Relaxed surfaces of Yb2Ti2O7 (Fd-3m)

Miller indices refer to the conventional cell with roughly a = 10.0 Å. A slab's termination, or an adsorbate's site, needn't be the most stable one. Unless it was free, the lattice is the bulk crystal's, which may come from another functional.

A (110) slab (42 O, 12 Ti and 12 Yb atoms, net moment 12 μB), relaxed in r2SCAN with the first 22 atoms held:
66
Lattice="7.0821 0 0 0 10.0157 0 0 0 24.4006" pbc="T T F"
O 3.849 3.756 11.161
O 6.774 3.756 11.161
O 0.308 6.26 11.161
O 3.233 6.26 11.161
Yb 1.771 2.504 11.469
Ti 5.312 2.504 11.469
Ti 1.771 7.512 11.469
Yb 5.312 7.512 11.469
O 3.849 1.252 11.777
O 6.774 1.252 11.777
O 0.308 8.764 11.777
O 3.233 8.764 11.777
Ti 0 0 13.24
Ti 3.541 0 13.24
O 1.771 0.816 13.24
O 5.312 3.32 13.24
O 1.771 3.756 13.24
Yb 0 5.008 13.24
Yb 3.541 5.008 13.24
O 5.312 6.26 13.24
O 1.771 6.695 13.24
O 5.312 9.199 13.24
O 3.701 1.378 7.631
O 6.922 1.378 7.631
O 0.16 8.637 7.631
O 3.381 8.637 7.631
Ti 5.312 2.288 8.034
Yb 1.771 2.644 8.027
Yb 5.312 7.372 8.027
Ti 1.771 7.728 8.034
O 3.981 3.742 8.269
O 6.642 3.742 8.269
O 0.44 6.274 8.269
O 3.101 6.274 8.269
Yb 0 0 9.46
Yb 3.541 0 9.46
Ti 0 5.008 9.552
Ti 3.541 5.008 9.552
O 1.771 1.292 9.67
O 5.312 1.529 9.687
O 1.771 4.139 9.664
O 5.312 5.877 9.664
O 1.771 8.486 9.687
O 5.312 8.724 9.67
O 3.875 1.252 14.715
O 6.748 1.252 14.715
O 0.334 8.764 14.715
O 3.207 8.764 14.715
Yb 1.771 2.35 14.924
Yb 5.312 7.666 14.924
Ti 5.312 2.382 15.194
Ti 1.771 7.633 15.194
O 3.669 3.698 15.462
O 6.954 3.698 15.462
O 0.128 6.318 15.462
O 3.413 6.318 15.462
Yb 0 0 16.595
Yb 3.541 0 16.595
O 1.771 1.217 16.731
Ti 0 5.008 16.677
Ti 3.541 5.008 16.677
O 5.312 8.798 16.731
O 5.312 1.594 16.828
O 1.771 8.422 16.828
O 1.771 4.883 17.327
O 5.312 5.133 17.327

A (110) slab (42 O, 12 Ti and 12 Yb atoms, net moment 12 μB), relaxed in r2SCAN with the first 26 atoms held:
66
Lattice="7.0821 0 0 0 10.0157 0 0 0 25.8632" pbc="T T F"
Yb 1.771 2.504 11.161
Ti 5.312 2.504 11.161
Ti 1.771 7.512 11.161
Yb 5.312 7.512 11.161
O 3.849 1.252 11.469
O 6.774 1.252 11.469
O 0.308 8.764 11.469
O 3.233 8.764 11.469
Ti 0 0 12.932
Ti 3.541 0 12.932
O 1.771 0.816 12.932
O 5.312 3.32 12.932
O 1.771 3.756 12.932
Yb 0 5.008 12.932
Yb 3.541 5.008 12.932
O 5.312 6.26 12.932
O 1.771 6.695 12.932
O 5.312 9.199 12.932
O 3.849 1.252 14.394
O 6.774 1.252 14.394
O 0.308 8.764 14.394
O 3.233 8.764 14.394
Yb 1.771 2.504 14.702
Ti 5.312 2.504 14.702
Ti 1.771 7.512 14.702
Yb 5.312 7.512 14.702
O 3.743 1.283 7.402
O 6.88 1.283 7.402
Ti 5.312 2.23 7.724
Yb 1.771 2.643 7.724
O 3.891 3.777 7.952
O 6.732 3.777 7.952
O 1.771 4.413 9.237
O 1.771 1.382 9.402
O 5.312 1.702 9.449
Ti 3.645 4.876 9.432
Ti 6.978 4.876 9.432
O 5.312 5.738 9.355
O 1.771 8.535 9.39
O 5.312 8.844 9.481
Yb 0.038 9.955 9.459
Yb 3.503 9.955 9.459
O 0.301 6.255 10.818
O 3.24 6.255 10.818
O 3.803 3.729 10.865
O 6.82 3.729 10.865
O 3.803 3.729 14.998
O 6.82 3.729 14.998
O 0.301 6.255 15.045
O 3.24 6.255 15.045
O 5.312 1.702 16.414
Ti 3.645 4.876 16.431
Ti 6.978 4.876 16.431
O 5.312 8.844 16.382
Yb 0.038 9.955 16.404
Yb 3.503 9.955 16.404
O 1.771 1.382 16.462
O 5.312 5.738 16.508
O 1.771 8.535 16.473
O 1.771 4.413 16.626
O 3.891 3.777 17.911
O 6.732 3.777 17.911
Ti 5.312 2.23 18.139
Yb 1.771 2.643 18.139
O 3.743 1.283 18.461
O 6.88 1.283 18.461

A (331) slab (70 O, 20 Ti and 20 Yb atoms, net moment 20 μB), relaxed in r2SCAN with the first 44 atoms held:
110
Lattice="7.0821 0 0 3.5411 15.4352 0 0 0 26.6288" pbc="T T F"
O 1.771 1.607 11.167
Ti 3.541 0.812 11.354
Ti 7.082 0.812 11.354
Yb 5.312 8.53 11.354
Ti 8.853 8.53 11.354
O 5.312 0.018 11.541
O 3.233 7.382 11.941
O 7.39 7.382 11.941
O 5.312 13.016 12.116
O 8.853 12.592 12.216
O 3.849 2.366 12.49
O 6.774 2.366 12.49
Yb 1.771 3.656 12.503
Ti 5.312 3.656 12.503
O 3.849 4.945 12.515
O 6.774 4.945 12.515
Yb 3.541 11.373 12.503
Yb 7.082 11.373 12.503
O 5.312 10.155 12.79
O 8.853 9.731 12.89
O 3.849 15.365 13.065
O 6.774 15.365 13.065
O 5.312 7.294 13.464
Ti 3.541 6.499 13.652
Ti 7.082 6.499 13.652
Ti 5.312 14.217 13.652
Yb 8.853 14.217 13.652
O 1.771 5.704 13.839
O 3.849 13.069 14.239
O 6.774 13.069 14.239
O 5.312 3.267 14.413
O 1.771 2.843 14.513
Yb 3.541 1.625 14.8
Yb 7.082 1.625 14.8
O 3.233 8.053 14.788
O 7.39 8.053 14.788
Yb 5.312 9.342 14.8
Ti 8.853 9.342 14.8
O 3.233 10.632 14.813
O 7.39 10.632 14.813
O 5.312 0.406 15.088
O 5.312 15.417 15.188
O 3.849 5.616 15.362
O 6.774 5.616 15.362
O 1.771 1.143 7.673
O 3.346 6.667 7.814
O 7.277 6.667 7.814
O 3.165 9.154 7.835
O 7.458 9.154 7.835
Yb 5.312 7.986 7.879
Ti 1.771 7.63 7.983
O 8.853 14.43 8.198
O 5.312 13.81 8.302
Yb 3.692 15.314 8.267
Yb 6.931 15.314 8.267
O 3.758 3.931 8.513
O 6.865 3.931 8.513
O 8.853 11.35 8.816
O 5.312 10.057 8.925
Yb 1.771 2.782 9.065
Ti 5.312 3.12 9.114
Ti 3.43 10.476 9.089
Ti 7.193 10.476 9.089
O 3.942 1.614 9.558
O 6.681 1.614 9.558
O 5.312 7.058 9.798
O 1.771 7.31 9.787
Yb 3.54 5.68 9.963
Yb 7.083 5.68 9.963
Yb 8.853 13.362 10.144
O 3.805 12.089 10.161
O 6.818 12.089 10.161
Ti 5.312 13.279 10.157
O 3.88 14.643 10.305
O 6.743 14.643 10.305
O 5.312 4.226 10.545
O 1.771 4.506 10.464
O 3.281 9.617 10.704
O 7.342 9.617 10.704
O 8.853 12.98 15.755
Yb 1.771 4.587 15.912
Ti 5.312 4.678 16.13
Ti 3.529 12.162 16.087
Ti 7.094 12.162 16.087
O 5.312 11.372 16.203
O 3.734 3.43 16.652
O 6.889 3.43 16.652
O 8.853 8.826 16.683
O 5.312 8.572 16.766
O 3.549 0.875 17.01
O 7.074 0.875 17.01
Yb 8.853 14.789 16.978
Yb 3.525 7.321 17.078
Yb 7.099 7.321 17.078
O 3.836 13.743 17.1
O 6.787 13.743 17.1
O 1.771 6.127 17.329
Ti 5.312 14.963 17.252
O 5.312 5.862 17.504
O 3.125 11.172 17.621
O 7.498 11.172 17.621
Ti 3.534 2.316 18.071
Ti 7.089 2.316 18.071
Yb 5.312 10.176 18.12
Ti 8.853 9.798 18.206
O 1.771 2.852 18.48
O 3.364 8.912 18.737
O 7.259 8.912 18.737
O 1.771 0.135 18.831
O 5.312 2.296 18.76

A (111) slab (28 O, 8 Ti and 8 Yb atoms, net moment 8 μB), relaxed in r2SCAN with the first 19 atoms held:
44
Lattice="7.0821 0 0 -3.5411 6.1333 0 0 0 25.3595" pbc="T T F"
O 0.308 2.222 11.014
O 3.233 2.222 11.014
O 1.771 4.756 11.014
Ti 1.771 1.022 11.486
Yb 5.312 1.022 11.486
Ti 0 4.089 11.486
Ti 3.541 4.089 11.486
O -1.771 3.422 11.957
O -3.233 5.956 11.957
O -0.308 5.956 11.957
O 1.771 1.378 13.403
O 0.308 3.911 13.403
O 3.233 3.911 13.403
O 5.312 1.022 13.654
Yb 0 0 14.377
Yb 3.541 0 14.377
Yb -1.771 3.067 14.377
Ti 1.771 3.067 14.377
O -1.771 5.111 15.1
O -1.771 3.286 7.755
O -3.351 6.024 7.755
O -0.19 6.024 7.755
O 1.771 3.067 8.021
Ti -1.771 5.111 8.355
Yb 0.017 2.054 8.675
Yb 3.524 2.054 8.675
Yb 1.771 5.091 8.675
O 5.312 1.022 9.397
O 1.771 0.627 9.642
O -0.343 4.287 9.642
O 3.884 4.287 9.642
O 0.273 2.202 15.433
O 3.268 2.202 15.433
O 1.771 4.795 15.433
O 3.913 0.214 17.212
O 6.711 0.214 17.212
Ti 0.072 2.086 17.236
Ti 3.47 2.086 17.236
O 5.312 2.638 17.212
Ti 1.771 5.028 17.236
Yb -1.771 5.111 17.398
O 1.771 1.445 17.844
O 0.366 3.877 17.844
O 3.175 3.877 17.844

A (100) slab (42 O, 12 Ti and 12 Yb atoms, net moment 12 μB), relaxed in r2SCAN:
66
Lattice="7.0821 0 0 0 7.0821 0 0 0 30.2635" pbc="T T F"
O 3.007 1.551 7.245
O 3.007 5.531 7.245
Yb 3.386 3.541 7.648
Ti 3.303 0 8.062
O 4.842 0 8.938
O 0.126 1.677 8.876
O 0.126 5.405 8.876
O 4.907 3.541 9.006
O 2.063 3.541 9.338
O 2.191 0 9.633
Ti 1.487 1.814 9.898
Ti 1.487 5.268 9.898
Yb 5.48 1.804 10.152
Yb 5.48 5.278 10.152
O 3.328 1.984 11.291
O 3.328 5.098 11.291
O 0.459 1.882 11.432
O 0.459 5.2 11.432
O 5.443 0 11.487
O 5.46 3.541 11.822
Ti 3.575 3.541 12.324
Yb 3.688 0 12.637
Yb 7.036 0 12.844
Ti 0.093 3.541 12.774
O 1.892 3.541 13.375
O 1.87 0 13.856
O 3.92 2.088 13.853
O 6.851 2.112 13.919
O 3.92 4.994 13.853
O 6.851 4.97 13.919
O 5.354 0 14.328
Yb 1.928 1.771 15.132
Ti 5.224 1.771 15.132
Yb 1.928 5.312 15.132
Ti 5.224 5.312 15.132
O 5.354 3.541 15.935
O 6.851 1.429 16.345
O 6.851 5.653 16.345
O 3.92 1.453 16.411
O 1.87 3.541 16.407
O 3.92 5.629 16.411
O 1.892 0 16.888
Yb 7.036 3.541 17.419
Ti 0.093 0 17.489
Yb 3.688 3.541 17.627
Ti 3.575 0 17.939
O 5.46 0 18.442
O 0.459 1.659 18.831
O 5.443 3.541 18.777
O 0.459 5.423 18.831
O 3.328 1.557 18.972
O 3.328 5.525 18.972
Yb 5.48 1.737 20.112
Yb 5.48 5.345 20.112
Ti 1.487 1.727 20.365
Ti 1.487 5.355 20.365
O 2.191 3.541 20.63
O 2.063 0 20.925
O 4.907 0 21.258
O 4.842 3.541 21.325
O 0.126 1.864 21.387
O 0.126 5.218 21.387
Ti 3.303 3.541 22.201
Yb 3.386 0 22.615
O 3.007 1.99 23.018
O 3.007 5.093 23.018

A (111) slab (112 O, 32 Ti and 32 Yb atoms, net moment 32 μB), relaxed in r2SCAN with the first 76 atoms held:
176
Lattice="14.1643 0 0 -7.0821 12.2666 0 0 0 26.8051" pbc="T T F"
Ti 0 2.044 11.486
Ti 3.541 2.044 11.486
Ti 7.082 2.044 11.486
Ti 10.623 2.044 11.486
Yb -1.771 5.111 11.486
Ti 1.771 5.111 11.486
Yb 5.312 5.111 11.486
Ti 8.853 5.111 11.486
Ti -3.541 8.178 11.486
Ti 0 8.178 11.486
Ti 3.541 8.178 11.486
Ti 7.082 8.178 11.486
Yb -5.312 11.244 11.486
Ti -1.771 11.244 11.486
Yb 1.771 11.244 11.486
Ti 5.312 11.244 11.486
O 1.771 1.378 11.957
O 8.853 1.378 11.957
O 0.308 3.911 11.957
O 3.233 3.911 11.957
O 7.39 3.911 11.957
O 10.315 3.911 11.957
O -1.771 7.511 11.957
O 5.312 7.511 11.957
O -3.233 10.044 11.957
O -0.308 10.044 11.957
O 3.849 10.044 11.957
O 6.774 10.044 11.957
O -0.308 1.867 13.403
O 3.849 1.867 13.403
O 6.774 1.867 13.403
O 10.931 1.867 13.403
O 1.771 5.467 13.403
O 8.853 5.467 13.403
O -3.849 8 13.403
O 0.308 8 13.403
O 3.233 8 13.403
O 7.39 8 13.403
O -1.771 11.6 13.403
O 5.312 11.6 13.403
O -1.771 5.111 13.654
O 5.312 5.111 13.654
O -5.312 11.244 13.654
O 1.771 11.244 13.654
Yb 1.771 1.022 14.377
Ti 5.312 1.022 14.377
Yb 8.853 1.022 14.377
Ti 12.394 1.022 14.377
Yb 0 4.089 14.377
Yb 3.541 4.089 14.377
Yb 7.082 4.089 14.377
Yb 10.623 4.089 14.377
Yb -1.771 7.156 14.377
Ti 1.771 7.156 14.377
Yb 5.312 7.156 14.377
Ti 8.853 7.156 14.377
Yb -3.541 10.222 14.377
Yb 0 10.222 14.377
Yb 3.541 10.222 14.377
Yb 7.082 10.222 14.377
O 1.771 3.067 15.1
O 8.853 3.067 15.1
O -1.771 9.2 15.1
O 5.312 9.2 15.1
O 3.849 0.178 15.351
O 6.774 0.178 15.351
O 10.931 0.178 15.351
O 13.856 0.178 15.351
O 5.312 2.711 15.351
O 12.394 2.711 15.351
O 0.308 6.311 15.351
O 3.233 6.311 15.351
O 7.39 6.311 15.351
O 10.315 6.311 15.351
O 1.771 8.844 15.351
O 8.853 8.844 15.351
O 1.771 1.248 7.696
O 0.196 3.976 7.696
O 3.345 3.976 7.696
O 7.308 4.013 7.686
O 10.398 4.013 7.686
O -1.817 7.389 7.686
O 5.358 7.389 7.686
O -3.362 10.065 7.686
O 6.903 10.065 7.686
O 5.322 1.016 7.943
O 12.383 1.016 7.943
O 1.771 7.168 7.943
O 8.853 7.156 7.933
Ti 1.771 3.067 8.33
Ti 8.853 3.408 8.496
Ti -2.066 9.029 8.496
Ti 5.607 9.029 8.496
Yb 0.04 0.079 8.626
Yb 3.501 0.079 8.626
Yb -1.682 3.062 8.626
Yb 5.223 3.062 8.626
Yb 0.048 6.059 8.626
Yb 3.493 6.059 8.626
Yb 7.09 6.138 8.59
Yb 10.615 6.138 8.59
Yb 8.853 9.19 8.59
Yb 6.911 0.099 8.922
Yb 10.794 0.099 8.922
Yb 1.771 9.002 8.922
O 1.771 11.244 9.059
O -1.775 5.114 9.38
O 5.316 5.114 9.38
O -5.312 11.24 9.38
O 7.51 2.126 9.511
O 10.195 2.126 9.511
O -0.285 8.507 9.511
O 3.826 8.507 9.511
O -1.628 10.833 9.511
O 5.169 10.833 9.511
O 0.318 2.228 9.607
O 3.223 2.228 9.607
O 1.771 4.744 9.607
O 8.853 4.841 9.579
O -3.307 8.313 9.579
O 6.849 8.313 9.579
O 3.899 0.164 10.998
O 13.806 0.164 10.998
O 5.348 2.674 10.998
O 12.357 2.674 10.998
O 7.398 6.316 11.047
O 10.307 6.316 11.047
O 0.321 6.361 10.998
O 3.22 6.361 10.998
O 8.853 8.835 11.047
O 6.799 0.163 11.086
O 10.906 0.163 11.086
O 1.771 8.873 11.086
O 1.771 0.915 16.58
O -0.093 4.143 16.58
O 3.634 4.143 16.58
O 6.948 4.176 16.641
O 10.757 4.176 16.641
O -1.779 6.996 16.641
O 5.32 6.996 16.641
O -3.684 10.295 16.641
O 7.225 10.295 16.641
O 8.853 0.639 17.04
O 0.332 10.414 17.04
O 3.209 10.414 17.04
Ti 6.923 0.092 17.189
Ti 10.782 0.092 17.189
Yb 1.771 3.067 17.236
Ti -1.706 3.211 17.241
Ti 5.247 3.211 17.241
Ti -0.092 6.005 17.241
Ti 3.633 6.005 17.241
Ti -3.472 6.093 17.201
Ti 7.013 6.093 17.201
Ti 1.771 9.017 17.189
Ti -5.312 9.28 17.201
Ti -6.925 12.251 17.241
Ti -3.698 12.251 17.241
Yb 8.853 3.097 17.268
Yb -1.797 9.185 17.268
Yb 5.338 9.185 17.268
O 6.663 1.884 17.75
O 11.042 1.884 17.75
O 8.853 5.53 17.741
O 0.349 7.895 17.75
O 3.192 7.895 17.75
O -3.904 7.968 17.741
O 7.445 7.968 17.741
O -1.841 11.688 17.75
O 5.382 11.688 17.75
O -0.33 1.854 17.761
O 3.871 1.854 17.761
O 1.771 5.492 17.761
O -1.663 5.049 18.144
O 5.204 5.049 18.144
O -5.312 11.369 18.144
